Relaxed point defects in IrAl5Te6Bi6O36 (P321)

Each is one defect in a periodic cell, named by the atoms that it adds and removes. Nearby atoms may have rearranged, and its site needn't be the most stable one. Unless it was free, the lattice is the bulk crystal's, which may come from another functional.

One O vacancy (Al5Bi6IrO35Te6, charge +2), loosely relaxed in r2SCAN:
53
Lattice="-4.4312 -7.6751 0 -8.8625 0 0 0 0 -10.0018" pbc="T T T"
Te -11.717 -5.044 -9.965
Te -3.011 -0.064 -9.971
Ir -8.786 -0.004 -9.979
Al -4.505 -2.57 -9.947
O -7.497 -6.076 -8.989
O -8.709 -3.48 -8.978
O -10.239 -5.677 -8.885
O -3.188 -3.501 -8.889
O -6.012 -3.071 -8.899
O -4.298 -0.949 -8.888
O -1.512 -0.745 -8.923
O -4.098 -6.189 -8.834
Bi -10.27 -7.582 -7.372
Bi -5.989 -5.053 -7.424
Bi -10.358 -2.602 -7.45
O -5.921 -6.991 -6.076
O -8.726 -6.735 -6.075
O -4.281 -4.167 -6.066
O -7.587 -4.144 -6.07
O -8.657 -1.57 -6.108
O -3.143 -1.597 -6.075
O -11.977 -6.687 -6.04
O -10.368 -4.483 -6.038
O -5.915 -1.873 -6.03
Te -4.435 -7.659 -5.018
Te -8.893 -5.087 -4.98
Al -2.978 -5.119 -4.992
Te -4.437 -2.56 -5.021
Al -7.409 -2.525 -5.004
Al -2.941 -0.007 -5.031
O -7.568 -6.068 -4.003
O -8.705 -3.478 -3.964
O -3.188 -3.548 -3.955
O -5.939 -3.212 -3.953
O -4.22 -0.964 -3.958
O -7.562 -0.939 -3.97
O -1.491 -0.647 -3.995
O -4.268 -6.06 -3.95
O -10.352 -5.754 -3.93
Bi -5.897 -5.047 -2.59
Bi -1.574 -2.532 -2.557
Bi -5.838 -0.017 -2.577
O -8.741 -1.695 -1.25
O -5.833 -7.273 -1.117
O -8.633 -6.719 -1.078
O -10.294 -4.435 -1.056
O -7.53 -4.18 -1.075
O -5.921 -1.883 -1.055
O -11.796 -6.729 -0.97
O -4.312 -4.228 -0.956
O -3.233 -1.654 -1.027
Te -7.452 -2.557 -0.105
Al -8.799 -5.117 -0.023

One O vacancy (Al5Bi6IrO35Te6, charge +1, atomic moments summing to 0.9 μB), loosely relaxed in r2SCAN:
53
Lattice="-4.4312 -7.6751 0 -8.8625 0 0 0 0 -10.0018" pbc="T T T"
Te -11.737 -5.083 -9.984
Al -8.803 -5.083 -9.99
Al -4.476 -2.565 -9.977
Ir -8.766 -0.086 -9.998
Te -3.005 -0.023 -9.983
O -1.52 -0.781 -8.961
O -4.136 -6.166 -8.876
O -7.534 -6.077 -8.941
O -10.264 -5.715 -8.899
O -8.703 -3.501 -8.92
O -3.162 -3.511 -8.925
O -5.937 -3.118 -8.901
O -4.291 -0.942 -8.914
Bi -5.966 -5.048 -7.465
Bi -10.354 -2.619 -7.475
Bi -10.275 -7.585 -7.393
O -5.922 -7.013 -6.072
O -8.728 -6.742 -6.075
O -7.584 -4.154 -6.066
O -4.273 -4.168 -6.081
O -8.659 -1.578 -6.101
O -3.152 -1.596 -6.081
O -11.982 -6.695 -6.041
O -10.366 -4.495 -6.043
O -5.921 -1.882 -6.05
Te -4.44 -7.664 -5.009
Te -8.889 -5.101 -4.98
Al -2.983 -5.127 -4.989
Te -4.442 -2.561 -5.029
Al -7.406 -2.531 -5.009
Al -2.943 -0.016 -5.026
O -7.576 -6.084 -3.995
O -4.282 -6.062 -3.952
O -3.193 -3.552 -3.971
O -8.696 -3.491 -3.961
O -5.939 -3.196 -3.964
O -4.222 -0.97 -3.964
O -7.561 -0.945 -3.968
O -1.493 -0.659 -3.983
O -10.356 -5.756 -3.932
Bi -5.923 -5.018 -2.513
Bi -1.56 -2.558 -2.541
Bi -5.836 -0.047 -2.541
O -8.774 -1.722 -1.262
O -5.88 -7.078 -1.057
O -8.653 -6.686 -1.063
O -5.893 -1.911 -1.074
O -3.204 -1.611 -1.051
O -11.823 -6.731 -1.039
O -10.293 -4.439 -1.039
O -4.275 -4.2 -1.003
O -7.518 -4.131 -0.998
Te -7.437 -2.472 -0.007

One Al vacancy (Al4Bi6IrO36Te6, charge -3), loosely relaxed in r2SCAN:
53
Lattice="-4.4312 -7.6751 0 -8.8625 0 0 0 0 -10.0018" pbc="T T T"
Al -8.865 -5.114 -9.964
Ir 0 0 -9.979
O -7.594 -6.06 -8.93
O -4.279 -5.943 -8.934
O -10.317 -5.746 -8.93
O -8.685 -3.54 -8.936
O -3.008 -3.521 -8.869
O -5.995 -3.309 -8.853
O -7.428 -0.997 -8.946
O -4.309 -0.842 -8.869
O -1.581 -0.75 -8.947
Bi -10.259 -7.629 -7.589
Bi -5.986 -5.076 -7.582
Bi -10.338 -2.651 -7.588
O -8.65 -6.711 -6.054
O -10.343 -4.508 -6.052
O -4.247 -4.175 -6.074
O -7.59 -4.141 -6.056
O -5.917 -1.908 -6.072
O -3.125 -1.595 -6.078
O -5.913 -7.064 -6.026
O -12.02 -6.697 -6.027
O -8.648 -1.595 -6.024
Te -4.43 -2.559 -5.05
Te -8.861 -5.119 -4.968
Al -2.962 -5.127 -4.995
Al -7.384 -2.551 -4.996
Te -8.859 -0.001 -4.983
Al -2.943 -0.009 -4.999
O -3.139 -3.519 -3.991
O -5.905 -3.2 -3.99
O -4.243 -0.966 -3.989
O -7.569 -6.099 -3.944
O -4.244 -6.075 -3.915
O -10.354 -5.748 -3.939
O -8.657 -3.515 -3.939
O -7.563 -0.965 -3.918
O -1.48 -0.642 -3.919
Bi -5.839 -5.046 -2.409
Bi -1.575 -2.529 -2.406
Bi -5.883 -0.105 -2.406
O -4.129 -4.282 -1.267
O -6.073 -1.977 -1.274
O -3.103 -1.422 -1.278
O -5.987 -6.87 -0.991
O -11.821 -6.734 -0.994
O -8.756 -6.685 -1.026
O -10.282 -4.419 -1.023
O -7.558 -4.238 -1.025
O -8.779 -1.748 -0.998
Te -2.946 -4.996 -0.004
Te -7.287 -2.629 -0.007
Te -3.067 -0.051 -0.006

One Ir vacancy (Al5Bi6O36Te6, charge -3), relaxed in r2SCAN:
53
Lattice="-4.4312 -7.6751 0 -8.8625 0 0 0 0 -10.0018" pbc="T T T"
Al -8.863 -5.115 -9.991
O -3.084 -3.435 -9.001
O -5.873 -3.285 -9
O -4.343 -0.95 -9.001
O -7.587 -6.067 -8.947
O -10.329 -5.745 -8.949
O -8.677 -3.533 -8.948
O -4.193 -5.908 -8.814
O -7.45 -1.088 -8.814
O -1.654 -0.68 -8.817
Bi -5.839 -5.137 -7.594
Bi -1.49 -2.491 -7.591
Bi -5.96 -0.045 -7.593
O -4.244 -4.162 -6.081
O -5.909 -1.916 -6.081
O -3.138 -1.593 -6.082
O -5.908 -7.034 -6.046
O -12.001 -6.71 -6.048
O -8.652 -6.717 -6.031
O -10.349 -4.497 -6.032
O -7.582 -4.134 -6.032
O -8.675 -1.603 -6.046
Al -11.817 -5.119 -5.002
Te -8.861 -5.116 -4.997
Al -7.386 -2.556 -5.001
Te -4.43 -2.558 -5.006
Te -8.861 0 -5.001
Al -2.951 0 -5.001
O -4.243 -6.075 -3.956
O -3.148 -3.538 -3.972
O -5.921 -3.175 -3.971
O -7.566 -0.961 -3.957
O -4.22 -0.961 -3.97
O -1.48 -0.638 -3.956
O -7.564 -6.078 -3.922
O -10.344 -5.755 -3.922
O -8.674 -3.516 -3.92
Bi -10.392 -7.627 -2.409
Bi -5.925 -5.186 -2.409
Bi -10.276 -2.534 -2.411
O -6.081 -6.998 -1.191
O -11.884 -6.579 -1.191
O -8.63 -1.768 -1.184
O -4.246 -4.137 -1.055
O -5.896 -1.925 -1.053
O -3.157 -1.602 -1.054
O -8.777 -6.724 -1.001
O -10.298 -4.386 -1.001
O -7.516 -4.231 -1.003
Te -7.361 -7.672 -0.001
Te -2.969 -5.136 -0.001
Al -4.433 -2.556 -0.011
Te -7.4 -2.533 0

One Te vacancy (Al5Bi6IrO36Te5, charge -6), loosely relaxed in r2SCAN:
53
Lattice="-4.4312 -7.6751 0 -8.8625 0 0 0 0 -10.0018" pbc="T T T"
Te -7.464 -7.65 -9.999
Te -11.764 -5.06 -9.992
Te -7.372 -2.629 -9.999
Ir -0.004 0.001 -9.972
Al -8.866 -5.112 -9.949
O -3.16 -3.427 -8.999
O -5.832 -3.217 -9.003
O -7.38 -0.98 -8.95
O -4.318 -1.009 -9.004
O -1.598 -0.797 -8.957
O -7.657 -6.118 -8.904
O -4.324 -5.901 -8.946
O -10.34 -5.654 -8.895
O -8.59 -3.567 -8.896
Bi -5.731 -4.807 -7.274
Bi -1.818 -2.549 -7.28
Bi -5.752 -0.315 -7.277
O -3.984 -4.306 -6.308
O -6.157 -2.097 -6.319
O -3.144 -1.31 -6.302
O -5.857 -6.889 -6.091
O -11.895 -6.831 -6.087
O -8.823 -1.638 -6.084
O -8.651 -6.681 -5.945
O -10.327 -4.511 -5.926
O -7.62 -4.154 -5.935
Te -8.86 -0.002 -5.1
Al -2.999 -5.056 -5.013
Al -7.313 -2.555 -5.02
Al -2.986 -0.067 -5.018
Te -8.865 -5.121 -4.873
O -4.246 -6.088 -4.054
O -1.469 -0.628 -4.051
O -7.576 -0.959 -4.049
O -7.459 -5.961 -3.887
O -10.292 -5.923 -3.886
O -8.841 -3.49 -3.878
O -3.104 -3.79 -3.763
O -6.153 -3.109 -3.787
O -4.038 -0.81 -3.782
Bi -5.799 -4.808 -2.699
Bi -1.804 -2.617 -2.7
Bi -5.685 -0.244 -2.7
O -4.16 -4.08 -1.093
O -5.897 -2.037 -1.101
O -3.263 -1.55 -1.1
O -6.012 -6.968 -1.04
O -11.889 -6.666 -1.029
O -8.781 -6.708 -1.037
O -10.292 -4.387 -1.03
O -7.533 -4.238 -1.036
O -8.699 -1.722 -1.036
Al -4.437 -2.554 -0.055

One interstitial O atom (Al5Bi6IrO37Te6, charge -2), loosely relaxed in r2SCAN:
55
Lattice="-4.4312 -7.6751 0 -8.8625 0 0 0 0 -10.0018" pbc="T T T"
Te -3.07 -0.011 -9.998
O -5.873 -3.393 -9.248
O -4.289 -5.955 -8.968
O -3.131 -3.485 -8.995
O -7.42 -1.073 -8.996
O -4.356 -1.034 -9.017
O -7.64 -6.11 -8.948
O -10.333 -5.735 -8.915
O -8.622 -3.585 -8.941
O -1.6 -0.781 -8.95
Bi -10.337 -2.656 -7.554
Bi -5.847 -4.811 -7.43
Bi -5.898 -0.325 -7.307
O -5.543 -2.603 -6.876
O -3.131 -1.571 -6.12
O -5.894 -7.004 -6.006
O -11.978 -6.77 -5.964
O -8.656 -6.751 -5.995
O -10.325 -4.508 -6.032
O -4.138 -4.309 -6.034
O -7.591 -4.101 -6.001
O -8.634 -1.599 -6.002
Te -4.498 -2.546 -5.145
O -5.987 -1.157 -5.144
Al -11.791 -5.16 -4.962
Te -8.846 -5.124 -4.977
Al -2.928 -0.016 -4.989
Te -4.458 -7.671 -4.94
Al -7.442 -2.5 -4.835
O -3.163 -3.544 -4.025
O -5.923 -3.315 -4.049
O -7.548 -6.079 -3.917
O -4.232 -6.076 -3.881
O -10.327 -5.775 -3.922
O -8.724 -3.536 -3.898
O -1.523 -0.629 -3.934
O -3.964 -1.112 -3.818
O -7.87 -1.031 -3.66
Bi -5.827 -0.179 -2.754
Bi -1.665 -2.554 -2.596
Bi -5.87 -5.119 -2.504
O -4.137 -4.149 -1.175
O -5.927 -2.014 -1.238
O -6.014 -6.977 -1.056
O -11.869 -6.75 -1.078
O -8.773 -6.758 -1.08
O -10.3 -4.436 -1.051
O -7.631 -4.259 -1.135
O -8.8 -1.764 -1.061
O -3.19 -1.603 -1.1
Te -7.387 -2.662 -0.121
Al -4.433 -2.595 -0.118
Al -8.889 -5.171 0.001
Te -11.756 -5.126 -0.023
Ir -8.873 -0.033 -0.001

One interstitial O atom (Al5Bi6IrO37Te6, charge -3, atomic moments summing to 0.9 μB), loosely relaxed in r2SCAN:
55
Lattice="-4.4312 -7.6751 0 -8.8625 0 0 0 0 -10.0018" pbc="T T T"
Ir -8.875 -0.031 -9.981
O -5.864 -3.427 -9.278
O -7.652 -6.118 -8.951
O -4.293 -5.944 -8.959
O -3.136 -3.477 -8.998
O -7.415 -1.079 -8.98
O -4.364 -1.039 -9.022
O -10.334 -5.724 -8.927
O -8.602 -3.596 -8.944
O -1.61 -0.78 -8.935
Bi -10.37 -2.619 -7.519
Bi -5.837 -4.806 -7.43
Bi -5.905 -0.365 -7.298
O -5.576 -2.59 -6.936
O -3.051 -1.513 -6.159
O -4.107 -4.382 -6.096
O -5.872 -6.969 -6.003
O -11.97 -6.799 -5.969
O -8.631 -6.739 -6.012
O -10.318 -4.53 -6.049
O -7.592 -4.077 -5.987
O -8.662 -1.606 -5.986
Te -4.49 -2.559 -5.148
O -6.056 -1.152 -5.133
Al -7.342 -7.67 -5.002
Al -11.774 -5.179 -4.976
Te -8.841 -5.126 -4.992
Te -4.456 -7.667 -4.934
Al -7.463 -2.502 -4.796
O -10.299 -5.832 -3.952
O -3.062 -3.617 -3.98
O -4.211 -6.075 -3.886
O -7.522 -6.042 -3.933
O -8.782 -3.543 -3.903
O -6.029 -3.323 -3.931
O -1.524 -0.607 -3.937
O -3.945 -1.001 -3.795
O -7.911 -1.04 -3.633
Bi -5.804 -0.207 -2.8
Bi -1.669 -2.564 -2.604
Bi -5.88 -5.088 -2.525
O -7.64 -4.254 -1.155
O -4.128 -4.136 -1.182
O -5.927 -2.008 -1.222
O -8.772 -6.755 -1.089
O -11.882 -6.744 -1.062
O -10.3 -4.437 -1.061
O -3.199 -1.604 -1.098
O -6.018 -6.992 -1.035
O -8.794 -1.762 -1.035
Te -7.383 -2.669 -0.115
Al -4.436 -2.596 -0.123
Al -8.891 -5.169 -0.005
Te -11.759 -5.118 -0.025
Te -3.079 -0.015 -0.001

One interstitial Al atom (Al6Bi6IrO36Te6, charge +3), loosely relaxed in r2SCAN:
55
Lattice="-4.4312 -7.6751 0 -8.8625 0 0 0 0 -10.0018" pbc="T T T"
Te -7.491 -7.66 -9.976
Te -11.747 -5.04 -9.976
Te -7.353 -2.66 -9.979
Ir -8.864 -0.005 -9.93
O -3.114 -3.436 -8.962
O -5.855 -3.26 -8.959
O -4.334 -0.979 -8.96
O -4.182 -5.982 -8.868
O -7.504 -1.065 -8.882
O -1.598 -0.66 -8.885
O -7.706 -6.006 -8.809
O -10.207 -5.678 -8.812
O -8.669 -3.675 -8.819
Al -8.86 -5.122 -7.555
Bi -5.649 -5.102 -7.46
Bi -1.625 -2.35 -7.458
Bi -6.024 -0.237 -7.459
O -8.665 -6.575 -6.194
O -10.213 -4.567 -6.195
O -7.7 -4.223 -6.194
O -5.898 -7.034 -6.068
O -12.003 -6.724 -6.064
O -4.13 -4.136 -6.121
O -5.942 -2.033 -6.12
O -8.682 -1.596 -6.065
O -3.222 -1.516 -6.127
Al -7.376 -7.653 -5.049
Al -11.801 -5.144 -5.04
Al -7.413 -2.567 -5.042
Te -4.433 -2.56 -5.021
Te -8.862 -0.002 -4.99
Te -8.86 -5.119 -4.848
O -4.233 -6.061 -3.954
O -3.078 -3.495 -4.033
O -5.916 -3.263 -4.027
O -7.559 -0.987 -3.958
O -4.298 -0.924 -4.031
O -1.506 -0.641 -3.963
O -7.558 -6.122 -3.939
O -10.38 -5.746 -3.936
O -8.648 -3.493 -3.937
Bi -5.803 -5.097 -2.492
Bi -1.551 -2.477 -2.488
Bi -5.943 -0.111 -2.49
O -8.733 -6.71 -1.052
O -10.309 -4.434 -1.056
O -7.553 -4.206 -1.061
O -4.195 -4.148 -1.081
O -5.925 -1.981 -1.087
O -3.187 -1.555 -1.09
O -5.992 -6.869 -0.933
O -11.821 -6.736 -0.938
O -8.782 -1.756 -0.942
Al -8.864 -5.115 -0.176
Al -4.433 -2.559 -0.043

One interstitial Ir atom (Al5Bi6Ir2O36Te6, charge +3), loosely relaxed in r2SCAN:
55
Lattice="-4.4312 -7.6751 0 -8.8625 0 0 0 0 -10.0018" pbc="T T T"
Ir -0.024 -0.024 -9.93
O -7.624 -5.943 -8.981
O -10.202 -5.83 -8.971
O -8.811 -3.662 -8.983
O -3.118 -3.468 -8.959
O -5.893 -3.285 -8.959
O -4.344 -0.978 -8.963
O -4.203 -5.991 -8.875
O -7.522 -1.092 -8.881
O -1.629 -0.679 -8.888
Ir -8.879 -5.14 -7.531
Bi -5.707 -5.12 -7.465
Bi -1.628 -2.396 -7.457
Bi -6.025 -0.216 -7.467
O -5.933 -7.049 -6.053
O -12.016 -6.73 -6.052
O -4.157 -4.165 -6.113
O -5.966 -2.04 -6.111
O -8.696 -1.628 -6.052
O -3.228 -1.532 -6.115
O -8.761 -6.614 -6.017
O -10.212 -4.502 -6.025
O -7.661 -4.299 -6.025
Al -11.835 -5.161 -4.992
Al -7.425 -2.569 -4.993
Te -4.45 -2.58 -5.023
Al -2.957 -0.004 -4.997
Te -0.02 -0.022 -4.994
Te -8.88 -5.136 -4.689
O -4.261 -6.087 -3.953
O -3.12 -3.519 -4.01
O -5.929 -3.259 -4.006
O -7.577 -0.989 -3.955
O -4.3 -0.961 -4.009
O -1.512 -0.663 -3.957
O -7.57 -6.167 -3.827
O -10.431 -5.749 -3.829
O -8.64 -3.488 -3.831
Bi -5.814 -5.106 -2.499
Bi -1.581 -2.495 -2.498
Bi -5.958 -0.136 -2.497
O -8.728 -6.746 -1.132
O -10.352 -4.468 -1.129
O -7.57 -4.193 -1.141
O -4.227 -4.156 -1.072
O -5.926 -1.987 -1.075
O -3.206 -1.595 -1.081
O -5.997 -6.924 -0.976
O -11.87 -6.751 -0.965
O -8.781 -1.748 -0.974
Al -8.878 -5.136 -0.286
Te -11.769 -5.057 -0.006
Te -7.368 -2.677 -0.012
Al -4.451 -2.58 -0.022
Te -3.075 -0.006 -0.013

One interstitial Ir atom (Al5Bi6Ir2O36Te6, charge +2, atomic moments summing to 0.9 μB), loosely relaxed in r2SCAN:
55
Lattice="-4.4312 -7.6751 0 -8.8625 0 0 0 0 -10.0018" pbc="T T T"
Ir -0.065 -0.063 -9.963
O -7.564 -5.949 -8.982
O -8.782 -3.671 -8.966
O -5.895 -3.266 -8.957
O -4.378 -0.946 -8.97
O -4.382 -6.048 -8.893
O -10.077 -5.867 -8.888
O -3.168 -3.389 -8.947
O -7.542 -1.088 -8.895
O -1.662 -0.693 -8.887
Ir -8.787 -5.159 -7.503
Bi -5.726 -5.118 -7.456
Bi -1.669 -2.437 -7.493
Bi -6.03 -0.187 -7.497
O -5.927 -7.042 -6.059
O -12.01 -6.718 -6.065
O -4.119 -4.15 -6.122
O -5.948 -2.032 -6.097
O -3.206 -1.531 -6.127
O -8.722 -6.616 -5.993
O -10.184 -4.523 -6.022
O -8.68 -1.627 -6.05
O -7.636 -4.265 -5.931
Al -11.816 -5.156 -5.005
Al -7.412 -2.566 -4.98
Te -4.433 -2.574 -5.025
Te -8.873 -0.023 -5.009
Al -2.94 -0.005 -4.991
Te -8.868 -5.13 -4.663
O -4.255 -6.077 -3.978
O -3.106 -3.527 -4.012
O -5.906 -3.247 -3.984
O -7.567 -0.979 -3.955
O -4.261 -0.971 -4.013
O -1.492 -0.651 -3.965
O -7.568 -6.172 -3.801
O -10.43 -5.75 -3.829
O -8.647 -3.48 -3.787
Bi -5.799 -5.104 -2.497
Bi -1.589 -2.52 -2.483
Bi -5.992 -0.124 -2.476
O -10.316 -4.434 -1.16
O -11.967 -6.841 -1.097
O -8.746 -6.729 -1.122
O -7.544 -4.217 -1.118
O -4.251 -4.1 -1.108
O -5.947 -1.969 -1.072
O -3.235 -1.579 -1.082
O -6.025 -6.966 -1.017
O -8.78 -1.792 -0.994
Al -8.894 -5.13 -0.265
Te -7.526 -7.672 -0.018
Te -2.949 -5.06 -0.023
Te -7.369 -2.686 -0.007
Al -4.467 -2.556 -0.022

One interstitial Bi atom (Al5Bi7IrO36Te6, charge +5), loosely relaxed in r2SCAN:
55
Lattice="-4.4312 -7.6751 0 -8.8625 0 0 0 0 -10.0018" pbc="T T T"
Al -8.831 -5.065 -9.983
Te -2.98 -4.928 -9.983
Bi -10.298 -7.663 -9.949
O -7.606 -6.112 -8.957
O -4.293 -5.941 -8.981
O -5.887 -3.174 -8.983
O -4.259 -0.958 -8.952
O -10.343 -5.726 -8.916
O -8.633 -3.586 -8.881
O -3.144 -3.406 -8.916
O -7.565 -0.907 -8.949
O -1.519 -0.724 -8.904
Bi -5.965 -5.092 -7.464
Bi -10.317 -2.608 -7.368
Bi -10.321 -7.636 -6.965
O -5.925 -6.998 -6.055
O -4.259 -4.205 -6.078
O -8.662 -1.577 -6.069
O -3.138 -1.604 -6.087
O -11.996 -6.701 -6.005
O -8.659 -6.714 -5.98
O -10.326 -4.508 -6.041
O -7.557 -4.133 -6.037
O -5.912 -1.908 -6.022
Te -4.493 -7.674 -4.998
Te -8.83 -5.057 -4.959
Al -2.967 -5.109 -4.994
Al -7.401 -2.564 -4.999
Te -4.393 -2.617 -5.038
Al -2.916 -0.001 -5.003
O -10.348 -5.768 -3.977
O -3.122 -3.542 -3.963
O -5.898 -3.161 -3.957
O -7.557 -0.961 -4.001
O -4.226 -0.966 -4.021
O -7.568 -6.069 -3.921
O -4.229 -6.099 -3.93
O -8.684 -3.474 -3.919
O -1.5 -0.664 -3.947
Bi -5.879 -0.041 -2.996
Bi -5.887 -5.068 -2.642
Bi -1.529 -2.575 -2.538
O -5.949 -6.943 -1.121
O -7.571 -4.248 -1.101
O -4.216 -4.077 -1.131
O -5.904 -1.888 -1.07
O -3.172 -1.549 -1.069
O -11.963 -6.774 -1.041
O -8.73 -6.725 -1.047
O -10.319 -4.475 -1.025
O -8.725 -1.733 -1.032
Te -7.298 -7.669 -0.011
Ir -4.448 -7.672 -0.009
Te -7.406 -2.731 -0.028
Al -4.398 -2.587 -0.036

One interstitial Bi atom (Al5Bi7IrO36Te6, charge +3), loosely relaxed in r2SCAN:
55
Lattice="-4.4312 -7.6751 0 -8.8625 0 0 0 0 -10.0018" pbc="T T T"
Al -8.832 -5.106 -9.913
O -4.371 -5.914 -9.182
O -7.342 -0.894 -9.168
O -1.502 -0.849 -9.189
O -3.155 -3.485 -8.989
O -5.844 -3.148 -8.986
O -4.214 -0.993 -8.995
O -7.606 -6.159 -8.861
O -10.354 -5.642 -8.854
O -8.526 -3.53 -8.847
Bi -4.419 -7.653 -7.582
Bi -9.863 -7.63 -7.496
Bi -6.144 -4.722 -7.491
Bi -10.501 -2.962 -7.494
O -4.223 -4.174 -6.137
O -5.9 -1.901 -6.142
O -3.092 -1.58 -6.145
O -8.515 -6.669 -6.033
O -10.346 -4.607 -6.034
O -7.644 -4.048 -6.029
O -5.803 -6.991 -5.857
O -11.992 -6.791 -5.871
O -8.717 -1.532 -5.873
Te -4.407 -2.548 -5.086
Al -7.323 -7.673 -4.946
Al -11.813 -5.14 -4.946
Te -8.838 -5.109 -4.898
Al -7.371 -2.515 -4.946
Te -13.266 -7.666 -4.616
O -3.123 -3.517 -4.042
O -5.882 -3.172 -4.033
O -4.204 -0.962 -4.037
O -7.532 -6.065 -3.887
O -10.319 -5.764 -3.889
O -8.665 -3.497 -3.89
O -4.188 -6.01 -3.76
O -7.503 -1.007 -3.768
O -1.516 -0.639 -3.764
Bi -5.904 -4.938 -2.498
Bi -1.586 -2.652 -2.498
Bi -5.719 -0.06 -2.499
O -6.027 -6.907 -1.202
O -11.786 -6.641 -1.187
O -4.098 -4.065 -1.182
O -5.874 -2.05 -1.178
O -8.683 -1.78 -1.193
O -3.246 -1.522 -1.189
O -8.765 -6.656 -0.989
O -10.211 -4.383 -0.981
O -7.523 -4.267 -0.987
Ir -13.264 -7.664 -0.302
Te -7.426 -7.651 -0.097
Te -11.737 -5.051 -0.089
Te -7.339 -2.617 -0.09
Al -4.403 -2.544 -0.1

One interstitial Bi atom (Al5Bi7IrO36Te6, charge +4, atomic moments summing to 0.9 μB), loosely relaxed in r2SCAN:
55
Lattice="-4.4312 -7.6751 0 -8.8625 0 0 0 0 -10.0018" pbc="T T T"
Te -7.428 -2.734 -9.959
Al -4.446 -2.576 -9.985
Te -2.927 -0.026 -9.992
O -7.561 -6.111 -8.95
O -10.358 -5.635 -8.956
O -4.222 -6.019 -8.945
O -8.668 -3.647 -8.878
O -3.15 -3.417 -8.93
O -5.901 -3.234 -8.921
O -4.262 -0.971 -8.94
O -1.514 -0.748 -8.923
O -7.662 -1.129 -8.808
Bi -5.972 -5.094 -7.464
Bi -10.29 -2.614 -7.42
Bi -10.294 -7.64 -7.033
O -5.913 -7.021 -6.076
O -4.238 -4.187 -6.088
O -3.12 -1.596 -6.079
O -11.974 -6.711 -6.02
O -8.646 -6.713 -5.992
O -10.309 -4.508 -6.03
O -7.54 -4.127 -6.036
O -5.897 -1.885 -6.015
O -8.667 -1.594 -6.031
Al -7.331 -7.67 -5.009
Te -4.477 -7.665 -5.006
Te -8.816 -5.061 -4.958
Al -2.954 -5.108 -5.006
Al -7.388 -2.551 -4.989
Te -4.373 -2.606 -5.041
O -4.244 -6.065 -3.975
O -10.337 -5.785 -3.975
O -3.108 -3.538 -3.959
O -5.881 -3.16 -3.963
O -4.213 -0.954 -4.015
O -7.538 -0.939 -3.988
O -7.549 -6.065 -3.932
O -8.663 -3.482 -3.911
O -1.484 -0.629 -3.939
Bi -5.853 -0.03 -2.963
Bi -5.865 -5.032 -2.606
Bi -1.51 -2.54 -2.516
O -12.074 -6.506 -1.206
O -5.909 -7.031 -1.126
O -10.297 -4.407 -1.083
O -7.568 -4.245 -1.069
O -4.271 -4.042 -1.095
O -3.197 -1.573 -1.076
O -8.672 -6.709 -1.049
O -5.962 -2.016 -1.044
O -8.715 -1.709 -1.017
Te -2.955 -4.906 -0.055
Bi -10.463 -7.665 -0.002
Ir -4.457 -7.63 -0.001
Al -8.834 -5.104 -0.009

One interstitial Bi atom (Al5Bi7IrO36Te6, charge +2, atomic moments summing to 0.8 μB), loosely relaxed in r2SCAN:
55
Lattice="-4.4312 -7.6751 0 -8.8625 0 0 0 0 -10.0018" pbc="T T T"
Al -8.813 -5.08 -9.92
O -4.337 -5.877 -9.275
O -1.526 -0.836 -9.26
O -7.331 -0.851 -9.202
O -3.107 -3.442 -9.046
O -5.811 -3.147 -9.025
O -4.236 -0.954 -9.014
O -7.589 -6.127 -8.878
O -10.334 -5.633 -8.884
O -8.54 -3.506 -8.868
Bi -4.622 -7.592 -7.589
Bi -9.954 -7.632 -7.489
Bi -6.084 -4.791 -7.509
Bi -10.43 -2.922 -7.493
O -4.221 -4.197 -6.14
O -5.899 -1.896 -6.118
O -3.079 -1.592 -6.126
O -8.551 -6.719 -6
O -10.335 -4.607 -6.027
O -7.629 -4.102 -5.975
O -12.024 -6.819 -5.872
O -8.734 -1.576 -5.759
O -5.845 -7.025 -5.74
Te -4.4 -2.573 -5.1
Al -11.821 -5.165 -4.963
Te -8.841 -5.132 -4.88
Al -7.375 -2.54 -4.914
Al -2.909 -0.026 -4.888
Te -8.83 -0.028 -4.591
O -3.12 -3.543 -4.052
O -5.872 -3.186 -4.029
O -4.197 -1.013 -4.011
O -10.34 -5.779 -3.894
O -7.573 -6.101 -3.836
O -8.656 -3.534 -3.835
O -4.186 -6.031 -3.749
O -7.478 -1.012 -3.717
O -1.508 -0.649 -3.687
Bi -5.895 -4.941 -2.496
Bi -1.582 -2.652 -2.517
Bi -5.72 -0.057 -2.505
O -6.025 -6.881 -1.219
O -11.767 -6.642 -1.221
O -4.062 -4.029 -1.241
O -5.871 -2.034 -1.201
O -8.689 -1.777 -1.189
O -3.271 -1.48 -1.22
O -8.76 -6.614 -1.008
O -10.179 -4.381 -1.012
O -7.503 -4.239 -0.985
Ir -13.255 -7.643 -0.316
Te -7.438 -7.616 -0.123
Te -11.71 -5.032 -0.128
Te -7.326 -2.584 -0.078
Al -4.392 -2.524 -0.124
